Relaxed structures: P63/mmc Mg(0001) on Pm-3n V3Sn(100)

15 cells of Mg(0001) on 5 of V3Sn(100), with [25-70] along [012]; the film is strained by −0.8% and −4.5% in the plane and +1.3% along its normal. The learned potential PET-MAD placed the film on the substrate, for up to three pairs of terminations. DFT then relaxed up to 6 Å on each side of the interface, with the rest of the substrate held and the rest of the film rigid, and the same atoms of each slab alone.

The interface (75 Mg, 25 Sn and 75 V atoms), relaxed in r2SCAN+rVV10:
175
Lattice="4.9276 9.8552 0 -9.8552 4.9276 0 0 0 38.4" pbc="T T F"
Sn -2.469 2.446 7.459
Sn -7.396 7.374 7.459
Sn -2.469 7.374 7.459
Sn 2.459 7.374 7.459
Sn -2.469 12.302 7.459
V -8.907 4.91 7.674
V -5.885 4.912 7.674
V -3.979 4.91 7.674
V -0.957 4.912 7.674
V 0.949 4.91 7.674
V -5.885 9.839 7.674
V -3.979 9.838 7.674
V -0.957 9.839 7.674
V 0.949 9.838 7.674
V 3.971 9.839 7.674
V -0.003 2.452 8.791
V -4.931 7.38 8.791
V -0.003 7.38 8.791
V -4.931 12.307 8.791
V -0.003 12.307 8.791
V -2.469 1.254 10.034
V -2.469 3.655 10.024
V -7.396 6.181 10.034
V -2.469 6.181 10.034
V 2.459 6.181 10.034
V -7.396 8.583 10.024
V -2.469 8.583 10.024
V 2.459 8.583 10.024
V -2.469 11.109 10.034
V -2.468 13.51 10.024
Sn -4.93 4.913 10.16
Sn -0.003 4.913 10.16
Sn -4.93 9.841 10.16
Sn -0.003 9.841 10.16
Sn -4.93 14.769 10.16
V -0.001 2.45 11.27
V -4.928 7.378 11.27
V -0.001 7.378 11.27
V -4.928 12.305 11.27
V -0.001 12.305 11.27
Sn -2.464 2.464 12.533
V -8.623 4.928 12.533
V -6.16 4.928 12.533
V -3.696 4.928 12.533
V -1.232 4.928 12.533
V 1.232 4.928 12.533
Sn -7.391 7.391 12.533
Sn -2.464 7.391 12.533
Sn 2.464 7.391 12.533
V -6.16 9.855 12.533
V -3.696 9.855 12.533
V -1.232 9.855 12.533
V 1.232 9.855 12.533
V 3.696 9.855 12.533
Sn -2.464 12.319 12.533
V -4.935 12.322 13.739
V 0.007 2.438 13.761
V -4.928 2.466 13.763
V -4.925 7.401 13.761
V -0.005 7.37 13.752
Sn -4.922 9.864 14.895
V -2.46 3.648 15.031
V -7.361 3.691 15.008
Sn 0.014 4.919 14.982
Sn -4.886 4.951 14.969
V -7.407 6.182 15.02
V -2.43 6.165 14.996
V 2.458 6.183 14.988
V -7.364 8.588 14.992
V -2.488 8.578 14.992
V 2.437 8.602 14.987
Sn -0.039 9.84 14.97
Sn 4.901 9.842 14.996
V -2.478 11.12 14.98
V 2.448 11.093 15.011
V -4.909 7.432 16.246
V -4.915 2.458 16.26
V 0.069 2.47 16.29
V -0.027 7.401 16.319
V -4.95 12.3 16.255
V -6.229 9.897 17.198
V -3.578 9.874 17.22
V -6.138 4.836 17.305
V -1.221 4.933 17.428
V -8.59 5.041 17.352
V 1.204 9.857 17.359
V 1.043 4.88 17.52
Sn -2.526 7.371 17.52
Sn 2.441 7.395 17.512
Sn -2.528 12.326 17.542
Sn -2.396 2.406 17.592
V -3.848 4.798 17.587
Sn -7.235 7.425 17.6
V -1.012 9.883 17.6
V 3.899 9.808 17.654
V 0.144 2.071 18.521
V -4.946 2.537 18.458
V -4.976 11.503 18.518
V -0.046 7.122 18.616
V -4.85 8.514 18.641
Mg -7.257 9.926 20.013
Mg -5.666 4.942 20.144
Mg -4.035 13.921 20.057
Mg -2.698 6.115 20.238
Mg -2.255 8.952 20.191
Mg 0.601 10.015 20.221
Mg -0.336 4.252 20.262
Mg 2.945 8.02 20.396
Mg -3.273 3.217 20.511
Mg -1.809 11.88 20.546
Mg -1.279 1.101 20.64
Mg -7.963 6.916 20.74
Mg -4.561 10.682 21.012
Mg 0.169 7.061 21.226
Mg -5.105 7.71 21.212
Mg -7.082 3.95 23.004
Mg 1.188 3.94 23.127
Mg -4.1 4.984 23.115
Mg 0.187 11.863 23.116
Mg -1.773 2.936 23.203
Mg 2.427 9.794 23.167
Mg -5.069 12.788 23.164
Mg 0.463 0.939 23.321
Mg -1.156 5.822 23.408
Mg 1.931 6.838 23.43
Mg -3.296 7.888 23.386
Mg -0.467 8.909 23.364
Mg -2.742 10.831 23.366
Mg -6.468 6.801 23.511
Mg -5.751 9.74 23.468
Mg -1.214 1.212 25.92
Mg -3.513 3.183 25.92
Mg -0.556 4.168 25.92
Mg -5.813 5.154 25.92
Mg 2.4 5.154 25.92
Mg -2.856 6.139 25.92
Mg -8.112 7.125 25.92
Mg 0.1 7.125 25.92
Mg -5.156 8.11 25.92
Mg 3.057 8.11 25.92
Mg -2.199 9.096 25.92
Mg 0.758 10.081 25.92
Mg -4.499 11.067 25.92
Mg -1.542 12.053 25.92
Mg -3.842 14.024 25.92
Mg -1.778 2.91 28.545
Mg -7.034 3.895 28.545
Mg 1.178 3.895 28.545
Mg -4.078 4.881 28.545
Mg -9.334 5.866 28.545
Mg -1.121 5.866 28.545
Mg -6.377 6.852 28.545
Mg 1.835 6.852 28.545
Mg -3.421 7.837 28.545
Mg -0.464 8.823 28.545
Mg -5.72 9.808 28.545
Mg 2.492 9.808 28.545
Mg -2.764 10.794 28.545
Mg 0.193 11.78 28.545
Mg -5.063 12.765 28.545
Mg -1.213 1.21 31.192
Mg -3.513 3.181 31.192
Mg -0.556 4.167 31.192
Mg -5.812 5.152 31.192
Mg 2.401 5.152 31.192
Mg -2.856 6.138 31.192
Mg -8.112 7.123 31.192
Mg 0.101 7.123 31.192
Mg -5.155 8.109 31.192
Mg 3.057 8.109 31.192
Mg -2.199 9.094 31.192
Mg 0.758 10.08 31.192
Mg -4.498 11.065 31.192
Mg -1.542 12.051 31.192
Mg -3.841 14.022 31.192

The strained slab of P63/mmc Mg(0001) alone (75 Mg atoms), relaxed in r2SCAN+rVV10:
75
Lattice="4.9276 9.8552 0 -9.8552 4.9276 0 0 0 24" pbc="T T F"
Mg -1.195 1.134 6.732
Mg -3.495 3.104 6.734
Mg -0.538 4.09 6.734
Mg -5.793 5.075 6.737
Mg 2.419 5.075 6.733
Mg -2.837 6.06 6.737
Mg -8.094 7.047 6.731
Mg 0.12 7.046 6.737
Mg -5.136 8.032 6.742
Mg 3.076 8.032 6.737
Mg -2.181 9.016 6.735
Mg 0.776 10.003 6.734
Mg -4.479 10.989 6.731
Mg -1.524 11.973 6.734
Mg -3.823 13.946 6.738
Mg -1.772 2.872 9.38
Mg -7.029 3.857 9.382
Mg 1.184 3.858 9.38
Mg -4.072 4.841 9.383
Mg -9.328 5.829 9.379
Mg -1.116 5.829 9.38
Mg -6.373 6.815 9.377
Mg 1.84 6.815 9.38
Mg -3.418 7.798 9.381
Mg -0.46 8.786 9.379
Mg -5.715 9.772 9.38
Mg 2.498 9.771 9.38
Mg -2.76 10.756 9.38
Mg 0.197 11.741 9.379
Mg -5.058 12.727 9.38
Mg -1.2 1.15 11.997
Mg -3.499 3.121 11.997
Mg -0.543 4.107 11.997
Mg -5.799 5.092 11.997
Mg 2.414 5.092 11.997
Mg -2.842 6.078 11.997
Mg -8.099 7.063 11.997
Mg 0.114 7.063 11.997
Mg -5.142 8.049 11.997
Mg 3.071 8.049 11.997
Mg -2.186 9.034 11.997
Mg 0.771 10.02 11.997
Mg -4.485 11.005 11.997
Mg -1.529 11.991 11.997
Mg -3.828 13.962 11.997
Mg -1.764 2.848 14.622
Mg -7.021 3.834 14.622
Mg 1.192 3.834 14.622
Mg -4.064 4.819 14.622
Mg -9.32 5.805 14.622
Mg -1.107 5.805 14.622
Mg -6.364 6.79 14.622
Mg 1.849 6.79 14.622
Mg -3.407 7.776 14.622
Mg -0.45 8.761 14.622
Mg -5.707 9.747 14.622
Mg 2.506 9.747 14.622
Mg -2.75 10.732 14.622
Mg 0.207 11.718 14.622
Mg -5.05 12.703 14.622
Mg -1.2 1.148 17.269
Mg -3.499 3.119 17.269
Mg -0.542 4.105 17.269
Mg -5.799 5.09 17.269
Mg 2.414 5.09 17.269
Mg -2.842 6.076 17.269
Mg -8.098 7.061 17.269
Mg 0.115 7.061 17.269
Mg -5.142 8.047 17.269
Mg 3.071 8.047 17.269
Mg -2.185 9.033 17.269
Mg 0.772 10.018 17.269
Mg -4.485 11.004 17.269
Mg -1.528 11.989 17.269
Mg -3.828 13.96 17.269

The slab of Pm-3n V3Sn(100) alone (25 Sn and 75 V atoms), relaxed in r2SCAN+rVV10:
100
Lattice="4.9276 9.8552 0 -9.8552 4.9276 0 0 0 25.6" pbc="T T F"
V -0.026 2.463 7.259
V -4.953 7.391 7.259
V -0.025 7.391 7.259
V -4.953 12.319 7.259
V -0.026 12.319 7.259
Sn -9.85 4.926 8.185
Sn -4.923 4.926 8.185
Sn 0.005 4.926 8.185
Sn -4.923 9.854 8.185
Sn 0.005 9.854 8.185
V -2.46 1.407 8.335
V -2.46 3.518 8.326
V -7.388 6.334 8.335
V -2.46 6.334 8.335
V 2.467 6.334 8.335
V -7.388 8.445 8.326
V -2.46 8.445 8.326
V 2.467 8.445 8.326
V -2.46 11.262 8.335
V -2.46 13.373 8.326
V -4.918 2.462 9.45
V 0.009 2.462 9.45
V -4.918 7.39 9.45
V 0.009 7.39 9.45
V -4.918 12.318 9.45
Sn -2.454 2.466 10.815
V -8.627 4.929 10.769
V -6.142 4.931 10.765
V -3.699 4.929 10.769
V -1.214 4.931 10.765
V 1.228 4.929 10.769
Sn -7.382 7.393 10.815
Sn -2.454 7.393 10.815
Sn 2.473 7.393 10.815
V -6.142 9.858 10.765
V -3.699 9.857 10.769
V -1.214 9.858 10.765
V 1.228 9.857 10.769
V 3.714 9.858 10.765
Sn -2.454 12.321 10.815
V -4.919 2.465 12.013
V 0.009 2.465 12.013
V -4.919 7.392 12.013
V 0.009 7.392 12.013
V -4.919 12.32 12.013
Sn 0 0 13.226
V -2.464 1.232 13.226
V -7.391 3.696 13.226
V -2.464 3.696 13.226
Sn -4.928 4.928 13.226
Sn 0 4.928 13.226
V -7.391 6.16 13.226
V -2.464 6.16 13.226
V 2.464 6.16 13.226
V -7.391 8.623 13.226
V -2.464 8.623 13.226
V 2.464 8.623 13.226
Sn -4.928 9.855 13.226
Sn 0 9.855 13.226
V -2.464 11.087 13.226
V -4.924 2.464 14.475
V 0.002 2.464 14.474
V -4.924 7.392 14.473
V 0.006 7.391 14.472
V -4.922 12.319 14.472
Sn -2.461 2.466 15.619
Sn -7.39 7.392 15.615
Sn -2.46 7.389 15.616
Sn 2.47 7.394 15.616
Sn -2.46 12.317 15.617
V -8.65 4.915 15.768
V -6.127 4.939 15.768
V -3.729 4.916 15.769
V -1.193 4.939 15.772
V 1.205 4.92 15.768
V -3.727 9.841 15.769
V 1.203 9.847 15.768
V -6.125 9.865 15.772
V -1.197 9.862 15.77
V 3.733 9.87 15.772
V -4.925 2.464 16.978
V 0.007 2.466 16.982
V -4.926 7.391 16.98
V 0.003 7.39 16.977
V -4.923 12.318 16.98
V -7.383 3.886 17.885
V -2.455 3.905 17.877
V -7.394 5.97 17.881
V -2.468 5.964 17.885
V 2.463 5.97 17.884
V -7.381 8.812 17.883
V -2.456 8.819 17.88
V 2.474 8.823 17.882
V -2.467 10.883 17.878
V 2.464 10.883 17.878
Sn -9.847 4.927 18.456
Sn -4.928 4.927 18.454
Sn 0.008 4.929 18.454
Sn -4.927 9.855 18.456
Sn 0.002 9.855 18.455
